Relaxed structures: Fm-3m Pt(110) on Fm-3m PbPo(110)

3 cells of Pt(110) on 1 of PbPo(110), with [1-1-2] along [1-10]; the film is strained by −2.7% and −2.7% in the plane and +5.0% along its normal. The learned potential PET-MAD placed the film on the substrate, for up to three pairs of terminations. DFT then relaxed up to 6 Å on each side of the interface, with the rest of the substrate held and the rest of the film rigid, and the same atoms of each slab alone.

The interface (10 Pb, 10 Po and 27 Pt atoms), relaxed in r2SCAN+rVV10:
47
Lattice="4.6911 0 0 0 6.6342 0 0 0 48" pbc="T T F"
Po 2.362 0.151 6.672
Pb 2.338 3.656 6.867
Pb 0.017 0.283 8.841
Po 4.682 3.598 8.965
Po 2.346 0 11.398
Pb 2.346 3.317 11.398
Pb 0 0 13.743
Po 0 3.317 13.743
Po 2.346 0 16.089
Pb 2.346 3.317 16.089
Pb 0 0 18.435
Po 0 3.317 18.435
Po 2.346 0 20.78
Pb 2.346 3.317 20.78
Pb 0 0 23.126
Po 0 3.317 23.126
Pb 2.371 3.122 25.307
Po 2.378 0.008 25.37
Pb 4.164 2.057 27.986
Po 1.366 4.95 28.242
Pt 2.014 2.567 29.659
Pt 3.655 4.754 29.71
Pt 0.502 0.352 29.786
Pt 2.836 0.368 31.161
Pt 4.396 2.551 31.2
Pt 1.284 4.761 31.259
Pt 0.488 0.352 32.674
Pt 2.065 2.547 32.674
Pt 3.621 4.771 32.678
Pt 2.84 0.347 34.121
Pt 4.407 2.555 34.124
Pt 1.279 4.769 34.123
Pt 0.499 0.348 35.586
Pt 2.062 2.559 35.586
Pt 3.626 4.771 35.586
Pt 2.844 0.348 37.034
Pt 4.407 2.559 37.034
Pt 1.28 4.771 37.034
Pt 0.498 0.347 38.507
Pt 2.061 2.559 38.507
Pt 3.625 4.77 38.507
Pt 2.845 0.344 40.022
Pt 4.409 2.556 40.022
Pt 1.282 4.767 40.022
Pt 0.501 0.345 41.323
Pt 2.065 2.557 41.323
Pt 3.628 4.768 41.323

The slab of Fm-3m PbPo(110) alone (10 Pb and 10 Po atoms), relaxed in r2SCAN+rVV10:
20
Lattice="4.6911 0 0 0 6.6342 0 0 0 34.56" pbc="T T F"
Po 2.362 0.151 6.682
Pb 2.338 3.656 6.876
Pb 0.017 0.283 8.851
Po 4.682 3.598 8.975
Po 2.346 0 11.408
Pb 2.346 3.317 11.408
Pb 0 0 13.753
Po 0 3.317 13.753
Po 2.346 0 16.099
Pb 2.346 3.317 16.099
Pb 0 0 18.444
Po 0 3.317 18.444
Po 2.346 0 20.79
Pb 2.346 3.317 20.79
Pb 0 0 23.135
Po 0 3.317 23.135
Po 2.342 0.269 25.554
Pb 2.353 3.573 25.717
Pb 4.689 0.05 27.655
Po 0.007 3.576 27.893

The strained slab of Fm-3m Pt(110) alone (27 Pt atoms), relaxed in r2SCAN+rVV10:
27
Lattice="4.6911 0 0 0 6.6342 0 0 0 25.6" pbc="T T F"
Pt 0.533 0.362 7.12
Pt 2.096 2.574 7.12
Pt 3.66 4.785 7.12
Pt 2.878 0.362 8.408
Pt 4.442 2.574 8.408
Pt 1.315 4.785 8.409
Pt 0.532 0.362 9.925
Pt 2.096 2.573 9.925
Pt 3.66 4.785 9.925
Pt 2.878 0.362 11.347
Pt 4.441 2.573 11.347
Pt 1.314 4.785 11.347
Pt 0.532 0.363 12.802
Pt 2.096 2.574 12.802
Pt 3.66 4.786 12.802
Pt 2.877 0.363 14.25
Pt 4.441 2.574 14.25
Pt 1.313 4.785 14.25
Pt 0.531 0.362 15.723
Pt 2.095 2.574 15.723
Pt 3.659 4.785 15.723
Pt 2.879 0.359 17.238
Pt 4.443 2.571 17.238
Pt 1.315 4.782 17.238
Pt 0.534 0.36 18.54
Pt 2.098 2.571 18.54
Pt 3.662 4.783 18.54
